Relaxed structures: amorphous SiO2/HfO2 with an oxide layer of 50% Al and 50% Be

Each slab has the added oxide between SiO2 below and HfO2 above. Learned potentials melted, quenched and relaxed it. DFT then relaxed only its middle, for up to 12 steps.

A slab (Al4Be4Hf24O106Si24), relaxed in r2SCAN:
162
Lattice="10.5 0 0 0 10.5 0 0 0 28" pbc="T T F"
O 7.506 3.908 5.081
O 5.923 6.235 5.271
O 10.264 2.8 5.359
Si 6.281 4.722 5.843
Si 8.931 3.667 5.868
O 4.933 3.802 5.915
O 3.517 6.931 5.9
O 5.306 8.948 5.913
O 1.143 0.468 5.989
O 2.437 2.69 5.995
Si 5.055 7.336 6.137
O 4.754 1.205 6.207
O 9.44 5.187 6.178
Si 0.943 2.064 6.274
O 1.452 8.335 6.395
Si 3.985 2.627 6.544
O 1.377 5.684 6.72
Si 2.263 7.018 6.903
Si 4.836 10.209 6.872
Si 1.723 9.815 6.974
O 8.547 2.899 7.25
O 6.855 5.044 7.332
O 3.308 9.922 7.299
Si 10.419 5.594 7.399
O 5.298 7.05 7.724
O 0.447 2.175 7.844
O 3.798 2.827 8.148
O 10.167 6.987 8.175
O 5.816 10.239 8.177
Si 6.586 6.3 8.316
Si 9.658 3 8.429
O 7.691 7.498 8.381
O 1.031 9.946 8.396
O 2.628 7.058 8.484
O 10.247 4.505 8.581
Si 9.095 7.579 9.212
Si 4.261 2.513 9.672
Si 5.152 9.967 9.684
O 6.141 5.781 9.752
O 9.59 9.02 9.77
O 9.079 2.628 9.867
O 4.092 8.724 9.933
Si 0.653 9.521 9.901
O 4.402 0.912 9.997
O 5.744 3.146 10.016
Si 2.896 7.586 9.96
O 1.528 8.274 10.446
O 3.204 3.417 10.54
O 8.979 6.586 10.476
O 6.417 9.542 10.636
Si 6.032 4.543 10.767
O 3.022 6.231 10.845
O 0.977 0.178 10.984
Be 8.634 3.124 11.188
O 7.557 4.569 11.405
Si 3.308 4.764 11.473
O 4.888 4.89 11.824
Si 8.196 6.129 11.79
O 6.986 7.224 12.077
Si 6.623 8.852 12.099
Si 1.55 0.279 12.526
O 8.712 2.579 12.6
O 3.19 0.62 12.687
O 2.367 4.465 12.748
O 7.945 9.445 12.843
O 9.221 5.679 12.915
O 5.313 9.351 12.929
O 0.636 1.437 13.199
O 1.431 9.4 13.345
Al 9.431 1.235 13.586
O 5.981 3.442 13.644
Si 4.298 10.407 13.683
Al 7.619 3.232 13.905
Be 4.822 2.921 14.337
Si 8.564 9.106 14.349
O 5.168 1.137 14.4
Si 2.164 4.403 14.354
O 9.699 10.217 14.478
O 9.043 7.609 14.64
O 7.987 1.656 14.701
O 1.471 5.895 14.722
O 0.868 3.561 14.926
Hf 9.697 5.778 14.864
O 3.65 9.631 14.915
O 3.609 3.855 14.959
Al 1.936 9.515 14.999
O 8.19 4.424 15.072
Al 6.659 0.694 15.326
O 7.345 9.509 15.378
Be 2.076 6.72 15.879
O 1.581 8.176 16.099
O 1.402 0.32 16.212
Hf 0.695 2.275 16.459
O 5.862 3.058 16.921
O 9.309 5.676 16.892
O 2.833 5.832 16.9
O 6.417 0.575 17.034
O 9.341 2.916 17.044
O 2.577 2.71 17.07
Hf 7.681 4.237 17.238
O 5.931 5.547 17.153
Hf 4.19 4.135 17.303
O 9.323 8.275 17.256
O 9.437 0.28 17.387
Hf 0.468 9.372 17.492
O 5.753 8.593 17.61
Hf 7.627 9.366 17.6
Be 4.509 9.113 18.349
Hf 5.931 1.619 18.644
O 0.694 2.272 18.571
Hf 9.457 6.67 18.649
Hf 5.845 6.813 18.683
O 0.799 7.782 18.708
Hf 2.555 1.443 18.765
Hf 9.231 1.678 18.761
O 7.555 2.78 18.836
Hf 2.347 6.502 18.765
O 4.215 0.035 18.94
O 4.213 2.663 18.909
O 3.915 7.831 18.907
O 7.819 5.292 19.045
O 7.664 7.797 18.973
O 4.16 5.25 19.102
O 1.102 10.372 19.124
O 7.639 0.158 19.217
O 0.694 5.321 19.188
O 2.471 1.193 20.814
O 5.972 1.197 20.814
O 9.472 1.192 20.815
O 2.47 6.441 20.797
O 5.968 6.445 20.797
O 9.474 6.441 20.801
O 2.471 3.911 20.998
O 5.973 3.916 21
O 9.475 3.911 20.996
O 2.47 9.166 21.005
O 5.972 9.17 21.008
O 9.47 9.166 21.005
Hf 0.723 5.028 21.279
Hf 4.221 5.027 21.279
Hf 7.725 5.027 21.277
Hf 0.721 10.28 21.296
Hf 4.221 10.28 21.296
Hf 7.722 10.281 21.298
Hf 2.472 2.443 22.396
Hf 5.973 2.445 22.395
Hf 9.474 2.445 22.395
Hf 2.47 7.687 22.387
Hf 5.971 7.688 22.387
Hf 9.471 7.689 22.388
O 0.725 1.146 22.772
O 4.223 1.146 22.771
O 7.723 1.148 22.773
O 0.722 3.59 22.814
O 4.221 3.588 22.812
O 7.725 3.59 22.81
O 0.724 6.392 22.756
O 4.22 6.39 22.755
O 7.72 6.393 22.75
O 0.719 8.833 22.818
O 4.219 8.832 22.816
O 7.722 8.834 22.82

A slab (Al4Be4Hf24O106Si24), relaxed in r2SCAN:
162
Lattice="10.5 0 0 0 10.5 0 0 0 28" pbc="T T F"
O 0.204 5.249 5.247
O 2.096 7.242 5.38
O 9.776 2.42 5.501
O 7.091 1.838 5.647
O 10 7.893 5.602
O 7.37 8.236 5.585
O 4.869 7.239 5.716
O 8.949 10.359 5.711
Si 0.604 6.722 5.867
Si 8.625 1.405 6.133
Si 10.411 3.842 6.083
Si 3.409 7.758 6.225
Si 8.78 8.806 6.183
O 3.461 9.398 6.249
O 4.255 3.054 6.252
Si 6.324 7.329 6.437
Si 5.748 2.313 6.534
O 7.015 5.874 6.627
O 1.421 3.504 6.666
O 9.135 4.276 6.996
O 5.224 0.851 7.056
O 2.651 1.291 7.243
Si 2.862 2.906 7.173
Si 3.783 0.12 7.28
O 6.499 3.457 7.406
Si 7.624 4.631 7.451
O 0.657 6.54 7.484
O 3.221 7.095 7.703
O 8.755 1.414 7.776
O 8.639 8.682 7.832
O 6.136 8.044 7.901
Si 1.826 6.92 8.526
O 3.176 3.6 8.632
O 3.758 9.966 8.741
Si 7.291 8.768 8.791
O 7.843 4.937 9.014
O 7.026 10.352 9.039
Si 8.195 1.021 9.26
O 1.716 8.324 9.34
O 4.955 5.703 9.377
O 2.212 5.747 9.534
Si 3.568 4.842 9.588
O 7.693 2.416 9.917
Si 3.099 9.039 9.89
O 6.951 7.784 10.072
O 9.29 0.379 10.292
Si 7.935 3.973 10.333
Si 5.49 6.995 10.303
O 4.261 8.026 10.296
O 9.386 4.293 10.977
O 3.615 4.211 11.069
O 2.666 9.774 11.264
O 6.92 4.316 11.527
O 5.576 6.464 11.808
O 8.883 8.805 11.843
O 1.203 5.117 11.855
Si 9.346 10.383 11.851
O 0.518 2.609 12.116
Si 10.481 4.11 12.116
Si 2.729 4.773 12.285
O 0.388 10.351 12.472
Si 6.558 5.48 12.615
Si 1.931 9.816 12.687
O 8.443 0.742 12.827
O 3.285 6.121 12.894
O 7.845 6.473 12.875
Si 8.684 7.803 13.089
O 2.735 3.581 13.409
O 2.55 0.468 13.632
O 10.122 7.268 13.608
O 1.934 8.476 13.62
O 10.114 4.518 13.722
Hf 1.274 1.959 13.82
O 6.012 4.869 13.974
O 4.831 8.402 14.178
Be 0.02 5.942 14.295
O 8.187 8.749 14.357
Al 8.013 1.117 14.482
Hf 3.379 7.208 14.481
Be 0.716 7.968 14.56
O 6.371 0.365 14.652
O 9.979 1.9 14.67
O 7.534 2.819 14.924
Al 3.486 3.65 15.03
Be 6.199 3.774 15.113
O 1.174 6.524 15.221
Be 5.23 1.201 15.282
O 4.938 2.709 15.263
Al 5.693 9.331 15.331
Hf 9.255 3.593 15.478
O 3.511 5.357 15.536
O 2.148 2.603 15.553
O 0.191 9.052 15.605
Si 9.064 9.198 15.678
O 8.675 5.462 15.819
O 8.604 0.204 16.054
O 4.688 0.045 16.301
O 6.128 4.664 16.634
O 5.934 7.943 16.554
O 2.941 7.99 16.561
O 0.549 4.279 16.729
O 8.622 8.029 16.721
Hf 7.266 6.344 16.936
O 0.688 0.918 16.993
Hf 2.111 5.784 17.021
Hf 2.146 9.892 17.201
Al 1.797 2.532 17.326
O 8.862 2.908 17.526
O 2.996 3.911 17.633
O 2.947 1.254 17.824
Hf 9.646 1.065 18.138
Hf 4.865 4.461 18.219
Hf 4.661 7.946 18.226
Hf 4.817 0.722 18.317
O 3.608 6.205 18.342
Hf 9.885 4.516 18.365
Hf 9.746 8.057 18.427
O 8.666 6.153 18.459
O 0.75 6.183 18.623
O 0.917 9.235 18.601
O 3.5 9.534 18.624
O 8.896 9.799 18.628
O 5.66 2.59 18.691
O 6.062 6.221 18.715
O 0.646 2.711 18.8
O 5.983 9.623 18.787
O 4.824 0.888 20.406
O 10.076 0.889 20.404
O 4.824 4.388 20.407
O 10.075 4.388 20.402
O 4.825 7.887 20.403
O 10.074 7.894 20.404
O 2.103 0.892 20.599
O 7.353 0.886 20.604
O 2.103 4.391 20.601
O 7.351 4.385 20.601
O 2.102 7.893 20.596
O 7.352 7.889 20.602
Hf 0.989 2.641 20.887
Hf 6.237 2.635 20.89
Hf 0.989 6.143 20.884
Hf 6.238 6.137 20.889
Hf 0.986 9.643 20.885
Hf 6.238 9.638 20.89
Hf 3.572 0.889 21.99
Hf 8.826 0.887 21.992
Hf 3.575 4.39 21.992
Hf 8.825 4.387 21.988
Hf 3.572 7.891 21.987
Hf 8.825 7.89 21.99
O 2.427 2.642 22.416
O 4.869 2.638 22.364
O 7.678 2.638 22.417
O 10.12 2.641 22.36
O 2.429 6.143 22.411
O 4.871 6.142 22.363
O 7.68 6.137 22.413
O 10.121 6.142 22.357
O 2.422 9.642 22.415
O 4.863 9.638 22.358
O 7.674 9.639 22.423
O 10.116 9.643 22.36

A slab (Al4Be4Hf24O106Si24), relaxed in r2SCAN:
162
Lattice="10.5 0 0 0 10.5 0 0 0 28" pbc="T T F"
O 7.592 0.254 5.307
O 5.003 0.852 5.298
O 8.409 8.034 5.313
O 10.147 10.115 5.533
O 2.281 0.068 5.584
O 4.732 4.597 5.747
O 7.334 5.437 5.685
Si 8.635 9.6 5.835
O 6.743 2.852 5.853
Si 6.46 1.243 5.968
O 2.041 4.934 6.021
Si 3.574 0.929 6.096
O 3.147 2.494 6.051
O 9.927 5.965 6.118
Si 8.407 6.592 6.143
Si 6.264 4.363 6.303
Si 3.355 4.049 6.436
Si 0.918 10.482 6.482
Si 0.693 5.272 6.889
O 0.814 1.424 7.204
O 8.428 9.501 7.444
O 3.861 0.274 7.572
O 6.341 0.931 7.56
O 0.218 3.897 7.554
O 7.872 6.981 7.635
O 0.94 9.397 7.686
O 5.873 8.886 7.751
O 6.105 4.55 7.934
O 3.555 4.084 8.062
O 1.153 6.205 8.116
Si 7.405 8.448 8.14
Si 5.293 10.36 8.213
Si 0.314 2.493 8.295
O 9.287 2.164 8.688
Si 4.897 4.13 8.975
Si 0.389 9.35 9.203
O 10.295 7.884 9.449
O 1.363 2.397 9.516
O 5.342 2.685 9.588
Si 0.609 6.508 9.636
O 7.49 8.679 9.704
O 9.733 10.356 9.667
O 5.275 0.115 9.806
Si 9.144 1.297 10.047
O 1.632 9.531 10.208
O 4.668 5.015 10.303
O 7.586 1.335 10.387
Si 5.976 1.455 10.383
O 9.957 5.683 10.528
O 1.861 6.62 10.679
O 6.221 6.846 10.991
Si 1.198 2.206 11.135
Si 7.086 8.188 11.177
O 10.071 1.892 11.251
Si 5.552 5.513 11.588
O 2.15 0.978 11.714
O 1.616 3.54 11.848
O 8.477 7.689 11.828
Si 1.713 9.899 11.782
Si 9.436 6.408 11.906
O 5.779 1.641 12.017
O 6.654 4.352 11.997
O 6.41 9.344 12.011
Si 1.812 7.033 12.26
Be 6.677 2.88 12.422
O 2.437 8.541 12.424
O 0.298 10.009 12.576
O 0.214 7.121 12.669
Al 5.805 0.068 13.038
O 4.819 5.874 12.966
Be 2.031 4.168 13.098
O 8.9 5.548 13.167
O 2.25 5.779 13.219
O 7.802 2.826 13.455
Be 7.678 4.559 13.489
O 4.296 0.047 13.797
Si 0.002 10.269 14.144
O 7.168 0.346 14.23
O 9.705 1.223 14.44
Si 8.102 1.673 14.572
O 2.008 3.655 14.555
O 9.657 8.992 14.618
O 6.939 5.074 14.722
O 5.75 8.17 14.758
O 1.382 0.142 14.942
Hf 5.428 6.244 14.854
Hf 9.696 6.991 14.871
Al 1.932 5.597 15.026
O 0.183 5.186 15.217
O 1.267 7.406 15.152
Al 3.888 0.07 15.429
Hf 1.355 2.09 15.717
O 3.578 5.766 15.785
O 7.967 7.477 15.932
Hf 6.956 9.333 15.86
O 3.293 1.645 16.036
O 7.727 2.227 15.999
O 5.403 0.076 16.465
Be 10.03 4.828 16.532
Al 1.841 8.285 16.549
O 3.302 9.266 16.548
O 8.575 10.159 16.718
O 9.728 3.433 17.031
O 5.763 6.18 17.098
O 9.622 6.23 17.086
O 1.894 3.272 17.33
O 0.589 1.097 17.523
O 1.952 6.691 17.494
O 5.742 3.069 17.572
Hf 3.876 2.704 17.739
O 0.645 8.759 17.716
Hf 7.681 2.985 17.819
Hf 3.905 6.242 17.817
Hf 7.584 6.767 17.81
O 6.394 8.632 17.808
Hf 9.773 10.163 18.133
Hf 4.697 9.702 18.157
Hf 0.375 2.922 18.616
O 7.965 4.844 18.591
O 3.627 4.572 18.749
Hf 0.298 6.77 18.654
O 3.788 1.032 18.756
O 8.826 1.507 18.8
O 3.77 8.067 18.791
O 8.953 8.081 18.818
O 0.327 4.834 19.009
O 1.912 2.972 20.38
O 7.16 2.976 20.391
O 1.909 6.476 20.384
O 7.156 6.478 20.397
O 1.907 9.968 20.38
O 7.155 9.971 20.393
O 4.44 2.972 20.581
O 9.688 2.974 20.585
O 4.439 6.472 20.578
O 9.685 6.473 20.585
O 4.436 9.969 20.586
O 9.683 9.969 20.589
Hf 3.327 1.22 20.863
Hf 8.575 1.221 20.875
Hf 3.325 4.721 20.863
Hf 8.573 4.722 20.878
Hf 3.322 8.22 20.866
Hf 8.569 8.222 20.879
Hf 0.665 2.97 21.968
Hf 5.91 2.97 21.975
Hf 0.66 6.47 21.971
Hf 5.904 6.471 21.978
Hf 0.663 9.968 21.97
Hf 5.909 9.969 21.978
O 1.958 1.218 22.334
O 7.205 1.223 22.346
O 1.958 4.717 22.337
O 1.958 8.223 22.344
O 4.763 1.222 22.397
O 10.018 1.222 22.398
O 4.762 4.724 22.395
O 7.205 4.718 22.352
O 10.017 4.724 22.399
O 4.761 8.218 22.397
O 7.205 8.226 22.358
O 10.016 8.218 22.402

A slab (Al4Be4Hf24O106Si24), relaxed in r2SCAN:
162
Lattice="10.5 0 0 0 10.5 0 0 0 28" pbc="T T F"
O 1.678 7.81 5.203
O 2.26 10.498 5.436
O 1.025 2.388 5.646
O 1.518 5.007 5.701
O 9.948 6.637 5.668
O 4.038 8.484 5.855
O 7.526 5.428 5.974
Si 1.042 6.544 5.985
Si 2.509 8.99 5.961
Si 2.102 1.363 6.311
O 3.497 2.172 6.301
O 5.216 6.1 6.336
O 5.747 3.474 6.376
Si 0.705 3.779 6.421
O 9.637 4.157 6.394
O 5.687 0.768 6.461
Si 9.001 5.64 6.523
Si 6.244 4.941 6.822
Si 4.978 2.168 6.916
Si 4.938 7.596 6.864
O 6.199 8.6 7.136
O 2.074 9.091 7.514
O 1.365 6.654 7.584
Si 6.011 10.142 7.602
O 1.629 1.094 7.86
O 0.963 3.523 8.023
O 8.922 6.267 8.015
O 4.189 7.248 8.232
O 7.383 0.137 8.27
O 9.574 1.588 8.319
O 6.573 4.87 8.429
Si 1.471 7.997 8.509
O 4.911 2.234 8.559
O 4.709 10.22 8.628
Si 0.591 2.062 8.663
O 7.423 2.552 8.825
O 10.448 8.305 8.936
Si 8.236 1.189 9.138
Si 9.204 7.267 9.258
Si 4.643 1.01 9.621
Si 6.835 3.797 9.576
O 2.404 7.853 9.84
O 7.815 7.939 9.753
Si 3.896 7.153 9.873
O 0.852 2.193 10.227
O 3.184 1.01 10.284
O 9.769 6.375 10.475
O 5.218 7.817 10.534
O 5.764 1.047 10.722
O 5.615 3.794 10.675
O 8.399 1.051 10.755
O 3.565 5.82 10.842
O 7.952 3.941 10.902
Si 2.187 1.93 11.113
Si 6.772 8.051 11.05
Be 6.949 0.355 11.285
O 2.948 3.273 11.577
O 1.133 5.017 11.645
Be 8.605 2.356 11.705
O 6.966 9.464 11.757
Si 2.739 4.862 11.906
Si 0.021 6.143 11.851
Si 6.615 3.788 11.955
O 7.147 6.927 12.128
O 1.577 1.04 12.322
O 0.711 7.441 12.52
O 7.233 2.423 12.644
O 9.891 2.612 12.675
O 9.373 5.555 12.915
O 6.139 4.745 13.11
Si 0.391 1.453 13.336
Be 9.756 4.077 13.491
O 2.972 5.054 13.518
Al 8.138 6.784 13.513
O 10.072 0.079 13.71
O 8.924 8.301 13.924
Hf 0.592 8.793 13.913
Be 7.421 2.454 14.218
O 2.375 9.549 14.465
O 1.111 1.961 14.645
O 8.47 3.583 14.615
O 0.411 4.476 14.623
O 7.253 0.824 14.737
O 4.499 0.589 14.975
O 5.962 2.815 15.098
Al 2.103 4.9 15.055
Hf 5.982 4.912 15.075
O 7.446 6.335 15.129
Hf 8.478 9.759 15.244
Si 5.859 1.257 15.55
Si 3.263 10.24 15.585
O 4.566 6.067 15.701
O 0.195 8.269 15.741
Al 9.68 4 15.759
Al 1.424 2.2 16.293
O 2.049 6.231 16.269
O 2.453 3.646 16.417
O 7.253 8.938 16.525
O 9.557 0.175 16.594
O 2.37 0.687 16.677
O 3.844 9.175 16.709
O 10.232 2.713 16.851
O 9.577 5.317 16.907
O 6.587 4.749 17.011
O 6.066 0.947 17.101
Hf 3.826 7.066 17.212
Hf 7.531 6.759 17.296
Hf 0.43 7.09 17.35
O 9.123 7.64 17.959
O 5.766 7.655 18.021
O 2.057 8.059 18.163
Hf 6.205 9.746 18.238
Hf 9.536 1.037 18.273
Hf 2.844 4.009 18.515
Hf 2.572 9.934 18.461
O 8.311 2.758 18.607
O 4.571 3.101 18.605
Hf 9.942 4.169 18.608
Hf 6.505 3.689 18.655
O 3.904 5.742 18.717
O 1.077 3.003 18.824
O 0.839 0.315 18.945
O 0.851 5.631 18.924
O 7.884 0.127 18.961
O 7.839 5.41 19.012
O 4.415 10.493 18.991
O 2.657 4.31 20.63
O 6.159 4.31 20.631
O 9.659 4.312 20.633
O 2.659 9.56 20.618
O 6.156 9.562 20.619
O 9.659 9.565 20.617
O 2.658 1.586 20.813
O 6.158 1.587 20.817
O 9.658 1.591 20.815
O 2.659 6.834 20.824
O 6.159 6.835 20.823
O 9.659 6.837 20.813
Hf 0.907 0.472 21.1
Hf 4.407 0.47 21.099
Hf 7.908 0.473 21.1
Hf 0.908 5.72 21.113
Hf 4.408 5.72 21.115
Hf 7.909 5.719 21.115
Hf 2.658 3.052 22.209
Hf 6.158 3.052 22.211
Hf 9.659 3.053 22.213
Hf 2.659 8.309 22.206
Hf 6.16 8.309 22.205
Hf 9.659 8.307 22.2
O 0.908 1.903 22.631
O 4.407 1.904 22.629
O 7.908 1.903 22.633
O 0.909 4.346 22.585
O 4.407 4.346 22.584
O 7.907 4.345 22.587
O 0.904 7.158 22.635
O 4.409 7.159 22.638
O 7.912 7.159 22.635
O 0.907 9.598 22.571
O 4.406 9.599 22.572
O 7.905 9.598 22.569

A slab (Al4Be4Hf24O106Si24), relaxed in r2SCAN:
162
Lattice="10.5 0 0 0 10.5 0 0 0 28" pbc="T T F"
O 5.72 2.302 5.326
O 0.426 2.668 5.261
O 3.056 2.138 5.384
O 8.345 2.953 5.414
O 6.562 4.777 5.892
Si 6.883 3.196 6.022
Si 9.728 3.36 6.122
Si 4.426 1.811 6.174
Si 1.737 2.535 6.217
O 10.031 4.957 6.247
O 4.343 6.039 6.216
O 3.531 8.483 6.295
O 1.696 6.511 6.395
O 4.562 0.267 6.551
Si 3.181 6.99 6.796
Si 5.746 5.693 6.941
O 1.871 3.975 6.986
Si 0.891 5.282 7.087
O 1.403 1.349 7.293
O 6.633 6.939 7.429
Si 4.098 9.515 7.417
O 4.299 2.592 7.598
O 6.863 2.815 7.616
O 9.836 2.84 7.676
O 9.449 0.381 8.151
Si 0.095 1.511 8.249
O 5.412 4.876 8.302
O 5.341 8.984 8.307
Si 5.512 3.273 8.416
O 3.284 7.019 8.431
O 7.892 8.933 8.479
O 0.522 5.616 8.626
Si 6.588 8.017 8.633
O 2.936 9.624 8.569
O 0.898 8.25 8.828
Si 2.523 8.218 9.337
Si 8.68 10.055 9.316
Si 0.381 6.895 9.564
O 0.675 1.708 9.72
O 5.511 2.76 9.933
O 6.416 7.439 10.147
O 7.674 0.488 10.204
O 9.474 6.816 10.357
O 9.66 9.427 10.505
O 1.651 6.908 10.568
O 3.38 8.63 10.727
O 3.233 1.759 10.778
Si 1.66 1.56 10.965
Si 4.757 2.145 11.214
O 1.353 0.038 11.567
Si 6.292 7.202 11.722
O 5.468 0.813 11.794
Si 7.813 0.924 11.772
Si 10.305 10.108 11.818
Si 9.146 6.427 11.898
O 1.121 2.685 11.986
O 8.719 4.925 11.986
Be 1.647 6.508 12.028
O 9.447 0.934 12.076
O 5.623 5.792 12.065
O 7.478 2.394 12.228
Si 3.511 8.65 12.297
O 4.756 3.275 12.379
O 2.268 5.171 12.368
O 7.805 7.372 12.397
O 5.247 8.348 12.456
O 0.033 6.708 12.763
O 7.399 10.154 12.811
O 2.381 7.728 12.993
Al 8.274 3.671 13.076
Si 5.467 4.538 13.115
Al 5.544 10.151 13.103
O 3.638 10.01 13.225
O 10.169 9.31 13.294
Si 0.704 2.646 13.523
Si 2.706 4.9 13.831
O 9.809 3.297 13.925
O 6.836 4.305 13.897
O 0.989 1.136 14.053
Be 2.493 0.191 14.219
O 4.282 4.939 14.184
O 2.059 3.394 14.29
Hf 0.788 7.665 14.456
Be 0.18 10.411 14.518
Hf 8.102 9.195 14.567
O 6.061 9.869 14.822
O 1.993 5.923 14.905
O 1.567 9.532 15.014
O 9.134 7.437 15.051
O 9.317 0.039 15.345
O 3.16 1.123 15.341
Be 2.956 2.644 15.373
O 3.297 3.653 16.499
Hf 9.098 5.877 16.544
O 0.67 7.134 16.499
O 7.995 4.181 16.571
O 3.923 9.113 16.748
O 7.655 9.355 16.734
Hf 5.687 10.387 16.819
O 0.309 4.521 16.855
O 7.117 6.546 16.871
Hf 2.388 0.013 16.976
Hf 2.131 5.545 16.985
O 4.104 6.2 17.079
Al 9.195 0.02 17.223
O 6.775 1.471 17.16
O 0.41 9.909 17.238
Al 5.713 5.678 17.572
O 4.213 1.014 17.749
O 9.346 1.722 17.831
O 1.838 1.774 17.925
Hf 7.615 3.014 18.042
O 9.254 6.966 18.235
Hf 3.703 2.83 18.253
Hf 0.311 3.09 18.297
Hf 0.456 8.213 18.311
O 5.653 4.056 18.422
Hf 3.941 7.901 18.369
Hf 7.428 8.019 18.354
O 2.112 6.923 18.513
O 5.778 9.4 18.649
O 2.162 4.221 18.771
O 2.312 9.413 18.785
O 9.071 9.471 18.795
O 9.169 4.16 18.892
O 5.714 6.881 18.884
O 0.43 3.03 20.432
O 3.932 3.03 20.429
O 7.44 3.028 20.432
O 0.429 8.281 20.421
O 3.931 8.282 20.422
O 7.435 8.277 20.424
O 0.429 0.308 20.616
O 3.934 0.308 20.618
O 7.433 0.305 20.613
O 0.428 5.555 20.624
O 3.929 5.554 20.625
O 7.432 5.554 20.624
Hf 2.177 4.441 20.915
Hf 5.68 4.442 20.916
Hf 9.18 4.437 20.919
Hf 2.179 9.694 20.902
Hf 5.682 9.691 20.905
Hf 9.181 9.688 20.902
Hf 0.43 1.773 22.011
Hf 3.933 1.777 22.011
Hf 7.433 1.77 22.011
Hf 0.428 7.029 22.008
Hf 3.928 7.03 22.008
Hf 7.431 7.027 22.01
O 2.18 0.627 22.43
O 5.685 0.626 22.434
O 9.179 0.621 22.432
O 2.182 3.068 22.386
O 5.68 3.068 22.385
O 9.181 3.065 22.394
O 2.177 5.88 22.438
O 5.68 5.882 22.438
O 9.178 5.878 22.441
O 2.177 8.321 22.374
O 5.676 8.323 22.38
O 9.18 8.32 22.38

A slab (Al4Be4Hf24O106Si24), relaxed in r2SCAN:
162
Lattice="10.5 0 0 0 10.5 0 0 0 28" pbc="T T F"
O 8.34 2.939 5.093
O 9.342 5.638 5.333
O 2.795 9.296 5.524
O 4.373 0.968 5.681
O 0.444 3.66 5.692
O 0.24 7.899 5.657
Si 9.357 4.074 5.779
O 2.63 5.498 5.798
O 7.881 7.636 6.054
O 5.598 9.187 6.104
O 5.832 3.13 6.222
Si 9.432 7.019 6.2
Si 4.148 9.952 6.229
O 2.979 3.093 6.298
Si 1.805 4.212 6.423
O 5.072 6.774 6.391
Si 1.552 8.604 6.396
Si 4.413 2.364 6.53
Si 7.42 2.819 6.502
Si 6.339 7.835 6.668
Si 3.541 6.37 6.846
O 8.438 3.956 7.178
O 2.469 7.542 7.261
O 0.802 9.751 7.26
O 7.462 1.465 7.435
O 9.897 6.681 7.741
O 3.784 10.035 7.822
O 1.189 4.68 7.88
O 4.423 2.023 8.118
O 3.766 5.393 8.121
O 6.7 7.83 8.245
Si 0.62 0.262 8.499
O 9.77 1.144 8.486
O 1.883 1.278 8.5
Si 3.447 0.871 8.683
Si 0.252 5.694 8.741
Si 8.202 1.289 8.889
O 6.073 5.517 9.435
O 7.787 10.299 9.466
Si 4.413 5.604 9.555
Si 6.136 7.165 9.565
O 9.764 4.858 9.74
O 1.214 6.537 9.726
O 4.513 7.279 9.78
O 0.682 9.947 9.883
O 7.792 2.276 10.141
O 3.773 0.608 10.273
O 7.058 7.927 10.641
O 3.503 4.932 10.664
Si 7.728 9.398 10.789
Al 2.089 5.889 11.085
Si 9.92 4.835 11.354
O 9.139 8.953 11.425
Si 7.886 2.908 11.648
Al 0.357 9.721 11.573
Si 3.167 0.501 11.748
O 7.115 4.322 11.833
O 9.415 3.399 11.887
O 5.729 6.217 11.92
O 8.886 6.154 11.873
O 6.862 10.209 11.903
O 0.838 5.117 11.976
Be 9.678 7.603 12.045
O 2.918 6.987 12.241
O 4.86 8.61 12.168
O 2.266 9.716 12.169
O 10.38 0.764 12.33
O 2.301 1.758 12.255
Si 7.247 5.814 12.397
Si 4.52 7.086 12.517
O 0.525 8.092 12.507
O 4.402 0.412 12.928
O 7.263 2.098 12.903
Be 2.02 8.224 12.93
Si 5.649 9.817 12.855
Si 0.917 1.605 13.2
O 7.395 6.541 13.832
O 0.907 3.026 13.973
O 4.697 6.789 14.107
O 6.029 9.372 14.362
O 1.277 0.582 14.489
Si 7.391 2.374 14.518
O 2.641 8.43 14.543
Hf 3.025 10.465 14.746
O 8.914 2.057 14.887
O 3.632 1.992 15.019
O 7.082 3.862 15.125
O 2.598 5.402 15.226
Hf 6.384 7.606 15.161
O 6.288 1.465 15.344
Hf 2.287 3.502 15.327
Al 3.352 6.95 15.296
Al 9.815 2.306 16.327
O 4.712 7.423 16.441
Be 7.547 3.761 16.566
O 7.681 7.844 16.602
O 3.319 0.064 16.747
Hf 4.908 1.868 16.686
O 0.965 2.889 16.751
O 9.738 0.619 16.892
O 9.008 3.747 17.129
O 3.441 3.309 17.227
O 6.359 3.18 17.594
O 2.644 6.657 17.765
O 9.874 6.496 17.868
O 5.587 0.543 18.043
O 6.34 5.867 18.004
Be 9.683 4.793 18.178
Hf 4.581 6.99 18.406
Hf 7.967 7.064 18.369
Hf 1.978 3.058 18.573
O 1.069 8.966 18.613
Hf 10.102 10.467 18.595
Hf 2.754 10.31 18.663
O 1.124 1.215 18.832
Hf 1.093 6.834 18.823
O 0.755 4.706 18.884
O 6.239 8.309 18.885
Hf 6.996 10.143 18.909
Hf 6.303 4.255 19.168
O 8.778 8.832 19.192
O 8.555 1.134 19.274
O 3.496 1.617 19.302
O 8.369 5.049 19.279
O 3.662 8.63 19.305
O 4.382 5.081 19.35
O 2.168 3.324 20.896
O 7.419 3.324 20.887
O 2.169 6.823 20.898
O 7.42 6.824 20.886
O 2.168 10.326 20.897
O 7.419 10.325 20.887
O 4.694 3.32 21.092
O 9.947 3.321 21.087
O 4.694 6.819 21.09
O 9.947 6.821 21.085
O 4.694 10.32 21.092
O 9.945 10.319 21.088
Hf 3.581 1.57 21.384
Hf 8.833 1.57 21.372
Hf 3.581 5.069 21.383
Hf 8.833 5.071 21.371
Hf 3.582 8.569 21.382
Hf 8.834 8.57 21.371
Hf 0.916 3.319 22.48
Hf 6.17 3.319 22.474
Hf 0.915 6.819 22.479
Hf 6.17 6.819 22.473
Hf 0.916 10.319 22.48
Hf 6.17 10.319 22.474
O 7.463 1.572 22.844
O 7.463 5.072 22.842
O 7.462 8.571 22.841
O 2.21 1.573 22.856
O 5.023 1.569 22.905
O 10.269 1.57 22.9
O 2.21 5.07 22.855
O 5.023 5.07 22.904
O 10.269 5.071 22.901
O 2.211 8.572 22.853
O 5.022 8.569 22.905
O 10.268 8.569 22.901
